Relaxed surfaces of Ga2Cd27Be6S35 (P1)

Miller indices refer to the conventional cell with roughly a = 10.6 Å, b = 10.6 Å, c = 14.4 Å, alpha = 84.2°, beta = 98.9°, gamma = 94.5°. A slab's termination, or an adsorbate's site, needn't be the most stable one. Unless it was free, the lattice is the bulk crystal's, which may come from another functional.

A (110) slab (12 Be, 54 Cd, 4 Ga and 70 S atoms), relaxed in r2SCAN with the first 56 atoms held:
140
Lattice="14.4237 0 0 -2.5249 15.3643 0 0 0 28.62" pbc="T T F"
Be 6.799 6.549 11.593
S 8.264 4.973 11.69
S -1.861 12.772 11.824
Cd 10.807 14.563 11.865
S 4.846 5.811 11.99
S 2.249 11.873 11.964
S 8.52 13.457 12.026
Cd 2.949 7.56 12.064
Cd 9.533 0.125 12.203
Cd -0.787 8.25 12.383
Be 5.647 1.037 12.694
S 0.811 6.313 12.738
Cd 9.564 9.108 12.731
S 4.634 14.893 12.804
S 11.311 7.303 12.914
S 3.716 0.177 13.033
S 7.322 7.989 13.105
Cd 1.815 1.848 13.174
Cd 5.758 10.007 13.159
Cd 12.494 2.705 13.543
S 14.014 0.704 13.779
Be 2.036 10.963 13.801
S 10.146 1.861 13.919
Cd 8.351 3.651 13.882
S 3.419 9.329 13.855
S 0.044 10.062 14.006
Cd -1.796 11.778 14.136
S 6.111 2.51 14.174
Cd 4.58 4.553 14.199
Cd 8.602 12.608 14.421
S 2.237 3.816 14.667
Be 0.831 5.365 14.653
S 10.318 10.689 14.657
S 6.331 11.695 14.964
Cd 4.58 13.553 14.973
S 13.28 4.567 15.057
Cd 11.329 6.173 15.164
Cd 0.863 14.503 15.35
S 2.359 12.399 15.365
Cd 7.505 7.063 15.458
Be 11.356 15.125 15.725
S 9.118 5.14 15.827
S -1.532 13.637 15.807
S 5.237 6.176 16.05
Cd 3.504 8.011 16.017
S 9.376 14.375 16.029
Cd 10.062 0.799 16.226
S 1.285 6.771 16.239
Cd -0.153 8.846 16.219
Cd 6.168 1.659 16.595
Ga 10.28 9.76 16.749
S 11.838 8.086 16.833
S 5.327 15.086 16.892
S 3.778 0.976 17.054
S 8.178 8.929 17.134
Ga 1.926 2.912 17.154
S 11.888 2.826 7.299
S 7.597 3.793 7.556
Cd 9.987 4.285 7.577
S -1.808 12.209 7.696
S 1.717 11.794 7.979
S 3.737 5.024 8.053
Be 0.066 12.857 8.118
Cd 6.095 5.62 8.196
S -0.205 5.602 8.356
Cd 10.618 13.362 8.411
S 8.283 12.644 8.521
Cd 1.977 6.718 8.626
S 4.427 13.784 8.635
S 10.73 6.495 8.673
Cd 6.745 14.525 8.801
Be 12.758 6.867 8.912
S 0.382 14.696 9.073
Cd 5.298 0.066 9.23
Ga 11.816 2.148 9.371
Cd 9.315 8.4 9.445
Cd 1.228 1.06 9.501
S 13.281 0.345 9.553
S 6.908 7.507 9.637
S 2.709 8.801 9.819
Cd 5.126 9.297 9.798
S -1.212 8.462 9.942
Ga 1.075 10.811 9.926
S 9.709 1.343 9.951
Cd 7.793 3.102 9.992
Cd -1.61 10.964 9.951
Cd 4.024 3.994 10.354
Be 8.215 11.92 10.487
S 9.788 10.486 10.613
S 5.634 2 10.753
Cd 0.042 4.87 10.768
S 1.757 2.992 10.87
S 6.199 11.211 10.941
S 12.25 3.612 11.13
Cd 4.332 12.995 11.056
Cd 10.665 5.628 11.157
Cd 0.477 13.64 11.542
S -0.101 1.108 17.262
Cd 13.014 3.252 17.262
Cd 6.32 10.677 17.261
Cd 2.556 11.437 17.664
Be 9.087 4.302 17.843
S 10.563 2.71 17.854
S 4.174 9.542 17.96
S 7.12 3.474 18.147
S 0.255 10.518 18.062
Cd -1.323 12.515 18.063
S 10.754 11.369 18.304
Cd 9.163 13.429 18.434
Cd 5.349 5.276 18.531
Cd 1.681 6.028 18.681
Be 5.321 14.202 18.836
S -0.823 5.183 18.897
S 6.757 12.551 18.917
S 3.269 13.517 19.031
Cd 11.633 6.815 19.27
S 3.243 4.154 19.445
S 9.487 5.629 19.379
Cd 1.218 15.183 19.369
Cd 8.011 7.641 19.613
Cd 0.161 0.245 19.726
Cd 10.459 0.995 19.692
Be 4.164 8.581 19.947
Cd 6.652 1.9 20.03
Cd 0.228 8.963 20.036
S 5.64 7.147 20.098
S -0.694 13.765 20.065
S 8.289 0.087 20.425
S 2.289 7.742 20.391
Cd 10.771 9.969 20.393
S 9.748 14.865 20.383
Cd 0.153 3.736 20.469
Be 3.061 2.597 20.696
Cd 6.824 10.765 20.74
Cd 3.716 11.935 20.714
S 12.508 8.382 21.039
S 4.565 1.382 21.183
S 1.256 1.947 21.448
S 8.661 9.356 21.416
S 4.601 9.974 21.596

A (110) slab (12 Be, 54 Cd, 4 Ga and 70 S atoms), relaxed in r2SCAN with the first 55 atoms held:
140
Lattice="14.4237 0 0 -2.5249 15.3643 0 0 0 28.4734" pbc="T T F"
S 9.545 10.454 11.472
S 5.649 1.91 11.617
S 1.748 2.875 11.718
Cd 0.149 4.819 11.677
S 6.124 11.177 11.807
S 12.251 3.679 12.015
Cd 10.632 5.699 11.963
Cd 4.333 12.964 12.047
Cd 0.52 13.623 12.307
Be 6.799 6.549 12.471
S 8.264 4.973 12.568
S -1.861 12.772 12.702
Cd 10.807 14.563 12.743
S 2.249 11.873 12.842
S 4.846 5.811 12.868
Cd 2.949 7.56 12.942
S 8.52 13.457 12.903
Cd 9.533 0.125 13.08
Cd -0.787 8.25 13.261
Be 5.647 1.037 13.572
S 0.811 6.313 13.615
Cd 9.564 9.108 13.608
S 4.634 14.893 13.682
S 11.311 7.303 13.792
S 3.716 0.177 13.911
S 7.322 7.989 13.982
Cd 5.758 10.007 14.037
Cd 1.815 1.848 14.052
Cd 12.494 2.705 14.421
S 14.014 0.704 14.657
S 3.419 9.329 14.733
Be 2.036 10.963 14.679
S 10.146 1.861 14.796
Cd 8.351 3.651 14.759
S 0.044 10.062 14.884
Cd -1.796 11.778 15.014
S 6.111 2.51 15.052
Cd 4.58 4.553 15.077
Cd 8.602 12.608 15.299
S 2.237 3.816 15.545
Be 0.831 5.365 15.531
S 10.318 10.689 15.534
S 6.331 11.695 15.842
S 13.28 4.567 15.934
Cd 4.58 13.553 15.85
Cd 11.329 6.173 16.042
S 2.359 12.399 16.243
Cd 0.863 14.503 16.227
Cd 7.505 7.063 16.335
Be 11.356 15.125 16.602
S 9.118 5.14 16.704
S -1.532 13.637 16.684
S 5.237 6.176 16.927
Cd 3.504 8.011 16.895
S 9.376 14.375 16.907
S 0.95 12.508 7.01
S -1.133 8.378 7.431
S 9.114 9.516 7.367
Cd 11.564 10.001 7.513
S 5.091 2.094 7.629
S 1.592 2.455 7.594
S 4.911 10.368 7.788
Cd 7.257 11.004 7.894
Be 3.487 3.103 7.983
Cd 3.019 12.017 8.111
Cd -0.236 3.923 8.21
S 11.845 3.02 8.252
S 8.02 3.961 8.439
Be -0.145 13.08 8.492
S 12.28 12.279 8.618
Cd 10.24 4.95 8.656
S 3.866 4.943 8.96
Cd 6.282 5.557 9.007
Be 13.06 7.776 9.302
Cd 10.417 13.704 9.267
Cd 4.964 0.492 9.419
Cd 2.275 6.779 9.388
S -0.069 6.046 9.497
S 8.085 12.875 9.459
Cd 9.058 8.593 9.716
S 4.064 13.889 9.655
Cd 6.36 14.653 9.65
Cd 1.393 1.241 9.788
S 11.037 6.971 9.817
S 0.268 14.517 9.933
Cd 5.223 9.459 10.112
Ga 11.798 2.17 10.338
Ga 1.306 10.687 10.44
S 13.369 0.49 10.469
S 6.856 7.493 10.507
S 2.87 8.732 10.724
S 9.683 1.35 10.798
Cd 7.723 3.121 10.828
S -0.785 9.147 10.898
Cd 12.013 11.052 10.936
Cd 4.058 3.87 11.405
Be 8.06 11.959 11.459
Cd -0.159 8.775 17.046
Cd 10.069 0.77 17.093
S 1.296 6.734 17.182
Cd 6.153 1.596 17.4
S 11.838 8.091 17.72
Ga 10.288 9.828 17.676
S 5.311 15.089 17.787
S 3.781 0.975 17.939
S 8.162 8.965 17.949
S -0.097 1.181 18.042
Ga 2.055 2.96 18.146
Cd 13.135 3.384 18.289
Cd 6.322 10.807 18.25
Cd 2.677 11.663 18.646
S 10.568 2.674 18.738
Be 9.108 4.255 18.662
S 7.068 3.598 18.835
S 4.141 9.522 18.842
S 0.255 10.635 18.79
Cd -1.585 12.459 19.006
Cd 9.044 13.233 19.306
Cd 5.118 5.249 19.372
S 10.67 11.223 19.366
Cd 11.727 6.34 19.585
Cd 1.519 5.664 19.691
Be 5.291 14.072 19.771
Cd 1.345 14.693 19.825
Cd 7.889 7.37 19.873
S 6.711 12.557 19.898
S 3.246 3.904 20.147
S 13.593 4.942 20.222
S 9.498 5.565 20.245
Cd 11.84 15.358 20.195
S 3.369 13.36 20.282
Be 4.17 8.164 20.392
Cd 1.134 9.176 20.395
Cd 7.407 1.957 20.482
Cd 10.549 0.915 20.56
S -0.725 13.894 20.878
S 5.749 7.115 20.993
S 2.47 7.531 21.334
S 9.74 14.734 21.27
S 8.332 0.05 21.421

A (01-1) slab (12 Be, 54 Cd, 4 Ga and 70 S atoms), relaxed in r2SCAN with the first 64 atoms held:
140
Lattice="10.6142 0 0 2.7914 18.5366 0 0 0 30.4381" pbc="T T F"
S 5.947 8.91 11.435
S 3.924 2.611 11.529
Cd 5.78 16.257 11.559
Cd 3.611 9.853 11.815
S 10.468 1.283 12.125
S 4.406 14.184 12.056
Cd 1.53 3.235 12.155
S 1.912 7.989 12.21
Cd 12.719 15.215 12.311
Be 10.525 8.64 12.588
S 11.126 13.293 12.641
S 9.305 6.89 12.734
Cd 8.211 2.159 12.792
Cd 8.733 14.036 12.907
S 6.753 0.054 13.145
S 5.15 5.452 13.191
Cd 6.847 7.344 13.22
S 7.055 12.215 13.399
Cd 4.41 1.127 13.513
Be 5.027 12.931 13.673
S 5.785 17.594 13.75
S 3.727 11.301 13.851
Cd 2.942 6.487 14.018
Cd 0.69 0.015 14.143
S 1.517 4.372 14.435
S 10.407 9.778 14.398
Cd 11.969 11.771 14.507
S 12.453 16.585 14.515
Cd 9.827 5.451 14.773
S 8.242 3.456 14.936
Ga 10.307 17.303 14.879
Cd 8.029 10.521 15.103
S 8.944 15.477 15.087
Cd 5.879 4.29 15.335
S 6.895 8.31 15.506
S 5.004 14.091 15.503
S 4.173 2.421 15.679
Cd 6.504 16.122 15.663
Ga 4.816 10.049 15.936
S 3.097 7.994 16.042
Be 2.182 3.146 16.052
S 0.911 1.419 16.26
Cd 2.745 14.9 16.287
Cd 11.285 8.583 16.484
S 7.474 0.029 16.792
Cd 9.134 2.043 16.823
S 11.87 12.929 16.803
S 9.575 6.708 16.957
Cd 9.579 13.962 17.089
Be 7.523 7.297 17.188
S 8.019 12.001 17.192
Cd 5.085 0.826 17.426
S 6.192 5.64 17.454
Cd 5.642 12.785 17.614
S 2.194 4.311 17.831
Cd 3.766 6.358 17.852
S 6.521 17.274 17.913
S 3.856 11.141 18.242
Cd 4.233 18.397 18.221
S 2.721 16.365 18.342
Be 1.922 11.787 18.519
S 11.308 10.038 18.623
Cd 10.531 5.095 18.669
Cd 11.005 17.172 18.84
S 2.947 2.301 7.277
S 4.794 9.009 7.381
S 7.194 15.575 7.586
S 3.586 14.618 7.891
S 1.696 8.049 8.007
Cd 6.014 10.912 7.994
Cd 3.903 4.167 8.291
Ga 5.234 16.038 8.347
S 8.318 6.797 8.443
Be 3.049 9.48 8.36
Cd 0.838 2.776 8.509
S 10.046 13.605 8.547
S 9.816 0.996 8.561
Cd 11.896 15.186 8.744
S 6.044 0.153 8.783
Cd 10.073 8.43 8.985
Be 8.142 14.425 9.039
Cd 6.148 7.703 9.21
Cd 7.65 1.896 9.349
Cd 3.838 1.028 9.419
S 6.911 12.546 9.428
S 2.809 11.074 9.63
Cd 4.386 13.074 9.813
S 4.743 17.786 9.763
S 4.601 5.717 9.902
Cd 2.199 6.694 10.094
S 0.697 4.629 10.15
Be 10.444 0.06 10.3
Cd 11.039 12.103 10.375
Cd 8.942 5.591 10.584
S 12.032 16.893 10.56
Cd 9.529 17.436 10.835
S 8.061 15.394 10.917
S 7.223 3.71 10.983
S 9.83 9.924 10.961
Cd 7.505 10.875 11.353
Be 5.21 4.319 11.462
S 7.283 8.528 18.988
Cd 8.87 10.483 19.024
S 9.081 3.044 19.107
S 9.259 15.372 19.128
Cd 6.767 4.085 19.424
S 5.223 2.101 19.516
S 5.956 14.371 19.649
Be 7.319 16.118 19.592
Cd 5.055 9.504 19.885
Cd 2.943 3.008 20.002
S 3.618 7.386 20.192
S 12.368 13.096 20.177
S 1.176 1.192 20.348
Cd 3.532 14.938 20.352
Cd 1.284 8.382 20.573
Be 9.727 1.756 20.816
S 10.279 6.485 20.758
S 8.457 0.068 20.868
Cd 7.867 7.319 21.247
S 8.834 11.862 21.208
Cd 6.371 12.517 21.246
Cd 10.181 14.135 21.242
Be 4.275 5.797 21.342
S 7.342 17.12 21.384
S 6.268 5.381 21.56
Cd 5.002 17.802 21.624
Cd 5.943 0.651 21.699
Cd 2.628 11.465 21.797
S 3.051 4.41 22.101
Cd 11.194 4.564 22.123
S 4.957 10.745 22.116
Ga 9.479 10.109 22.507
Cd 11.825 16.738 22.517
S 9.616 2.785 22.597
S 3.602 16.043 22.58
Cd 7 2.907 22.726
S 11.66 9.76 22.738
S 7.989 8.786 23.253
S 10.22 15.185 23.385

A (101) slab (12 Be, 54 Cd, 4 Ga and 70 S atoms), relaxed in r2SCAN with the first 64 atoms held:
140
Lattice="10.6414 0 0 2.192 18.9373 0 0 0 30.2141" pbc="T T F"
Cd 3.562 2.478 11.652
S 8.251 14.507 11.802
Cd 6.725 12.501 11.943
S 9.356 5.631 12.017
Cd 7.592 3.843 12.261
S 11.864 16.007 12.409
S 5.137 17.013 12.372
Be 0.71 4.925 12.48
S 1.998 6.633 12.469
Cd 10.553 13.842 12.645
S 5.993 8.08 12.848
Cd 3.553 15.049 12.768
Cd 4.394 6.155 13.125
S 9.234 18.156 13.184
Cd 7.427 16.376 13.254
S 9.637 9.56 13.544
Cd 8.332 7.388 13.593
S 2.979 10.455 13.609
S 10.306 0.288 13.663
Be 11.216 17.533 13.729
S 3.705 1.687 14.045
Cd 1.293 8.552 14.055
Cd 4.289 18.686 14.076
S 0.77 4.148 14.385
S 7.008 11.666 14.354
Cd 5.25 9.818 14.548
Cd 6.058 1.026 14.653
S 7.344 3.203 14.691
Be 8.971 11.042 14.938
S 10.291 12.724 14.917
Cd 9.748 2.401 15.072
S 3.609 14.155 15.142
Cd 2.092 12.108 15.311
S 4.69 5.334 15.506
Cd 2.884 3.557 15.601
S 7.276 15.567 15.717
S 11.187 16.76 15.742
S 7.957 6.423 15.875
Cd 5.891 13.36 15.857
Be 6.683 4.77 16.034
Cd 9.681 14.779 16.245
S 1.153 7.505 16.36
Ga 10.274 5.308 16.574
Cd 2.799 15.995 16.639
S 4.522 17.92 16.552
S 8.952 10.276 16.935
S 4.943 9.181 16.998
S 5.851 0.07 17.05
Cd 3.536 7.018 17.058
Ga 6.616 17.221 17.161
Cd 7.333 8.345 17.348
S 9.753 1.483 17.439
Cd 10.498 18.377 17.584
Cd 11.221 9.479 17.832
S 2.355 11.355 17.751
S 6.783 3.968 18.045
S 2.752 2.92 18.087
Cd 1.411 0.789 18.191
S 5.684 12.418 18.202
Be 4.328 10.748 18.297
Cd 5.12 2.125 18.503
S 9.645 13.943 18.619
Cd 8.143 11.902 18.697
S 10.904 5.111 19.238
S 2.309 2.288 6.818
S 5.963 12.671 7.579
S 5.951 3.746 7.659
S 9.873 4.88 7.706
Cd 1.4 0.587 8.11
Cd 4.379 1.973 8.197
S 9.195 13.354 8.222
S 3.207 6.034 8.437
S 2.017 14.517 8.418
Cd 1.483 4.18 8.473
Cd 8.228 3.374 8.6
Cd 4.629 11.07 8.66
Be 7.6 12.188 8.696
S 6.697 7.051 8.881
S 5.788 16.345 8.924
S 9.742 17.379 8.876
Cd 4.484 14.277 9.133
Ga 5.232 5.345 9.158
S 10.564 8.546 9.235
Ga 11.151 13.16 9.246
Cd 8.137 15.551 9.405
Cd 9.144 6.499 9.531
Cd 11.814 16.52 9.875
S 3.096 18.253 10.015
Cd 2.009 7.505 10.071
S 4.277 0.488 10.213
S 7.519 10.84 10.199
S 3.506 9.757 10.267
Be 5.182 17.677 10.371
Cd 5.925 8.744 10.478
S 8.241 1.968 10.636
Cd 8.956 18.837 10.729
S 1.318 3.424 10.995
Cd 9.825 9.978 11.063
S 11.564 11.989 11.108
S 5.238 4.452 11.333
Cd 10.573 1.355 11.397
S 4.273 12.991 11.409
Be 3.025 11.296 11.647
Cd 9.093 3.388 19.004
S 2.693 15.401 19.082
Cd 12.008 13.271 19.183
S 6.559 16.507 19.291
S 3.565 6.027 19.412
Be 2.147 4.362 19.671
S 7.705 7.379 19.673
Cd 5.013 14.562 19.678
Cd 6.03 5.503 19.989
S 10.742 17.565 19.971
Cd 8.821 15.906 20.194
Cd 2.731 8.121 20.327
S 11.032 8.905 20.393
S 4.388 10.014 20.351
S 3.483 18.637 20.429
Be 2.143 17.038 20.617
S 5.075 0.815 20.702
Cd 6.757 9.322 20.721
Cd 7.488 0.681 20.953
Cd 9.918 6.481 21.075
Be 10.52 10.714 21.134
S 8.484 11.091 21.175
Cd 0.699 1.864 21.429
S 8.902 2.625 21.513
S 2.239 3.754 21.646
Cd 3.531 12.032 21.641
S 11.702 12.271 21.608
Cd 4.559 2.936 21.812
Cd 7.491 13.215 22.11
S 5.113 13.79 22.122
S 6.135 4.737 22.359
S 2.43 16.235 22.446
Be 8.132 4.392 22.455
Cd 11.147 14.882 22.487
Cd 5.372 17.091 22.49
S 8.751 15.209 22.641
S 9.281 5.756 23.245
